Relaxed structures from a DFT study of the gas-phase oxidative addition MoHCp(CO)2 + NH3 → MoH2(NH2)Cp(CO)2

They can include metastable forms and fragments. Learned potentials proposed many of the starting structures.

A free molecule (7 C, 6 H, 1 Mo and 2 O atoms, singlet), relaxed in ωB97X-D3(BJ):
16
pbc="F F F"
Mo -0.518 0.15 0.679
C 0.573 0.56 -1.238
H 0.209 1.28 -1.969
C 1.538 0.814 -0.216
H 2.021 1.767 -0.004
C 1.767 -0.413 0.462
H 2.419 -0.541 1.329
C 0.992 -1.439 -0.139
H 0.988 -2.491 0.142
C 0.234 -0.838 -1.191
H -0.43 -1.358 -1.879
C -2.031 -1.059 1.099
O -2.902 -1.798 1.23
C -1.307 1.941 0.988
O -1.743 3.003 1.053
H -1.809 0.423 -0.346

A free molecule (7 C, 6 H, 1 Mo and 2 O atoms, triplet), relaxed in ωB97X-D3(BJ):
16
pbc="F F F"
Mo 0.737 -0.244 0.034
C -0.923 1.08 -0.995
H -0.68 1.726 -1.838
C -1.346 -0.273 -1.074
H -1.504 -0.844 -1.988
C -1.55 -0.743 0.257
H -1.886 -1.742 0.538
C -1.259 0.325 1.157
H -1.339 0.29 2.243
C -0.869 1.449 0.382
H -0.579 2.425 0.769
C 2.032 -0.589 1.527
O 2.783 -0.748 2.379
C 1.933 -1.287 -1.194
O 2.623 -1.856 -1.912
H 1.825 1.031 -0.286

A free molecule (7 C, 9 H, 1 Mo, 1 N and 2 O atoms, singlet), relaxed in ωB97X-D3(BJ):
20
pbc="F F F"
Mo 0.46 0.241 0.154
C -0.998 -0.985 -1.325
H -0.55 -1.628 -2.079
C -1.258 -1.358 0.014
H -1.15 -2.359 0.429
C -1.718 -0.194 0.719
H -2.067 -0.161 1.749
C -1.708 0.893 -0.206
H -2.037 1.911 -0.006
C -1.24 0.401 -1.467
H -1.125 0.982 -2.379
C 1.244 -0.853 1.681
O 1.678 -1.451 2.547
C 0.349 1.799 1.399
O 0.321 2.71 2.092
H 1.894 0.983 0.677
H 1.071 1.449 -0.848
N 1.876 -0.798 -0.993
H 2.391 -0.229 -1.652
H 2.569 -1.352 -0.506

The reactants' complex (7 C, 9 H, 1 Mo, 1 N and 2 O atoms, singlet), relaxed in ωB97X-D3(BJ):
20
pbc="F F F"
Mo 0.462 -0.124 -0.148
C -1.388 1.218 -0.78
H -1.294 2.24 -1.144
C -1.314 0.032 -1.574
H -1.181 -0.002 -2.654
C -1.512 -1.092 -0.714
H -1.578 -2.134 -1.024
C -1.693 -0.594 0.617
H -1.902 -1.19 1.505
C -1.62 0.825 0.562
H -1.715 1.501 1.413
C 1.285 -1.714 0.651
O 1.754 -2.68 1.085
C 1.606 -0.727 -1.593
O 2.253 -1.075 -2.487
H 1.451 1.096 -0.841
N 1.459 0.971 1.585
H 1.247 1.962 1.571
H 1.218 0.606 2.5
H 2.461 0.878 1.469
